Relaxed structures: Fm-3m Ca(111) on Im-3m Mo(111)

4 cells of Ca(111) on 3 of Mo(111), with [1-10] along [1-21]; the film is strained by −1.8% and −1.8% in the plane and +0.4% along its normal. The learned potential PET-MAD placed the film on the substrate, for up to three pairs of terminations. DFT then relaxed up to 6 Å on each side of the interface, with the rest of the substrate held and the rest of the film rigid, and the same atoms of each slab alone.

The interface (Ca16Mo39), relaxed in r2SCAN+rVV10:
55
Lattice="0 7.713 0 -6.6797 -3.8565 0 0 0 35.84" pbc="T T F"
Mo -4.448 -0.006 6.856
Mo -6.674 3.851 6.856
Mo -2.221 3.851 6.856
Mo -6.676 1.283 7.575
Mo -2.222 1.283 7.575
Mo -4.449 5.139 7.575
Mo -6.676 -1.289 8.3
Mo -4.45 2.567 8.3
Mo -2.223 6.424 8.3
Mo -4.45 -0.003 9.294
Mo -6.677 3.853 9.294
Mo -2.224 3.853 9.294
Mo -6.678 1.284 10.19
Mo -2.224 1.284 10.19
Mo -4.451 5.141 10.19
Mo -6.678 -1.287 11.082
Mo -4.452 2.57 11.082
Mo -2.225 6.426 11.082
Mo -4.453 0 12.037
Mo 0 0 12.037
Mo -2.227 3.857 12.037
Mo -2.233 1.283 12.94
Mo -4.45 5.14 12.941
Mo -0.002 5.149 12.94
Mo -2.228 -1.285 13.843
Mo -4.455 2.572 13.844
Mo -0.002 2.572 13.828
Mo -4.455 -0.001 14.738
Mo -0.001 0.003 14.739
Mo -2.225 3.856 14.737
Mo -2.258 1.267 15.677
Mo -4.422 5.125 15.679
Mo -0.001 5.177 15.677
Mo -0.001 2.572 16.516
Mo -2.225 -1.285 16.57
Mo -4.454 2.57 16.568
Mo -6.672 -3.737 17.225
Mo -4.557 -0.058 17.225
Mo -2.127 3.794 17.223
Ca -2.786 0.971 19.195
Ca -6.673 1.931 19.195
Ca -3.894 4.811 19.199
Ca -6.676 -1.285 19.71
Ca -2.228 -1.275 22.534
Ca -5.474 0.619 22.717
Ca -2.244 2.675 22.716
Ca -5.641 4.444 22.721
Ca -4.453 -1.275 25.909
Ca -1.114 0.653 25.909
Ca -4.453 2.582 25.909
Ca -1.114 4.51 25.909
Ca -6.678 -1.272 29.07
Ca -3.338 0.656 29.07
Ca -6.678 2.584 29.07
Ca -3.338 4.512 29.07

The strained slab of Fm-3m Ca(111) alone (Ca16), relaxed in r2SCAN+rVV10:
16
Lattice="0 7.713 0 -6.6797 -3.8565 0 0 0 23.04" pbc="T T F"
Ca -3.35 0.66 6.767
Ca -0.015 2.592 6.764
Ca -3.355 4.518 6.766
Ca -0.012 6.445 6.766
Ca -5.574 -3.199 9.908
Ca -2.231 -1.277 9.909
Ca -5.569 0.656 9.908
Ca -2.233 2.582 9.908
Ca -4.457 -1.279 13.115
Ca -1.117 0.649 13.115
Ca -4.457 2.578 13.115
Ca -1.117 4.506 13.115
Ca -3.342 0.652 16.276
Ca -0.002 2.58 16.276
Ca -3.342 4.508 16.276
Ca -0.002 6.437 16.276
